Relaxed structures: Im-3m Ra(110) on Fm-3m Cu(111)

3 cells of Ra(110) on 10 of Cu(111), with [1-1-1] along [1-21]; the film is strained by −0.9% and −2.9% in the plane and +0.3% along its normal. The learned potential PET-MAD placed the film on the substrate, for up to three pairs of terminations. DFT then relaxed up to 6 Å on each side of the interface, with the rest of the substrate held and the rest of the film rigid, and the same atoms of each slab alone.

The interface (Cu60Ra12), relaxed in r2SCAN+rVV10:
72
Lattice="0 4.3716 0 -12.6197 0 0 0 0 38.4" pbc="T T F"
Cu -11.357 0.724 7.049
Cu -8.833 0.724 7.049
Cu -6.309 0.724 7.049
Cu -3.785 0.724 7.049
Cu -1.261 0.724 7.049
Cu -10.095 2.909 7.049
Cu -7.571 2.909 7.049
Cu -5.047 2.909 7.049
Cu -2.523 2.909 7.049
Cu 0.001 2.909 7.049
Cu -10.096 1.452 9.077
Cu -7.572 1.452 9.077
Cu -5.048 1.452 9.077
Cu -2.524 1.452 9.077
Cu 0 1.452 9.077
Cu -11.358 3.638 9.077
Cu -8.834 3.638 9.077
Cu -6.31 3.638 9.077
Cu -3.786 3.638 9.077
Cu -1.262 3.638 9.077
Cu -12.615 0.002 11.109
Cu -10.091 0.002 11.109
Cu -7.567 0.002 11.109
Cu -5.043 0.002 11.109
Cu -2.519 0.002 11.109
Cu -11.353 2.188 11.109
Cu -8.829 2.188 11.109
Cu -6.305 2.188 11.109
Cu -3.781 2.188 11.109
Cu -1.257 2.188 11.109
Cu -6.305 0.73 13.149
Cu -3.781 0.73 13.148
Cu -2.52 2.916 13.149
Cu -11.354 0.729 13.151
Cu -8.827 0.724 13.154
Cu -1.26 0.728 13.152
Cu -12.611 2.914 13.151
Cu -10.089 2.916 13.154
Cu -7.571 2.916 13.155
Cu -5.046 2.914 13.154
Cu -10.082 1.457 15.177
Cu -7.572 1.46 15.189
Cu -5.025 1.451 15.189
Cu -2.521 1.485 15.189
Cu -0.017 1.452 15.187
Cu -8.832 3.647 15.214
Cu -3.801 3.642 15.184
Cu -1.234 3.634 15.183
Cu -11.346 3.666 15.2
Cu -6.313 3.667 15.187
Cu -2.506 0.002 17.106
Cu -11.358 2.176 17.129
Cu -6.279 2.204 17.144
Cu -10.08 0.024 17.301
Cu -5.052 0.011 17.3
Cu -0.001 0.016 17.293
Cu -8.842 2.196 17.251
Cu -3.782 2.197 17.299
Cu -1.258 2.2 17.316
Cu -7.57 4.367 17.279
Ra -2.874 0.162 20.019
Ra -7.037 1.859 20.023
Ra -11.294 2.813 20.028
Ra -9.197 0.212 23.853
Ra -0.79 1.589 23.86
Ra -4.987 3.155 23.894
Ra -2.891 0.205 27.54
Ra -7.098 1.662 27.54
Ra -11.304 3.119 27.54
Ra -9.162 0.193 31.37
Ra -0.749 1.65 31.37
Ra -4.955 3.107 31.37

The strained slab of Im-3m Ra(110) alone (Ra12), relaxed in r2SCAN+rVV10:
12
Lattice="0 4.3716 0 -12.6197 0 0 0 0 25.6" pbc="T T F"
Ra -2.877 0.246 7.308
Ra -7.133 1.611 7.293
Ra -11.258 3.169 7.312
Ra -0.777 1.667 10.938
Ra -5.011 3.193 10.915
Ra -9.212 0.245 10.958
Ra -2.906 0.247 14.641
Ra -7.113 1.705 14.641
Ra -11.319 3.162 14.641
Ra -9.177 0.235 18.472
Ra -0.764 1.692 18.472
Ra -4.97 3.149 18.472
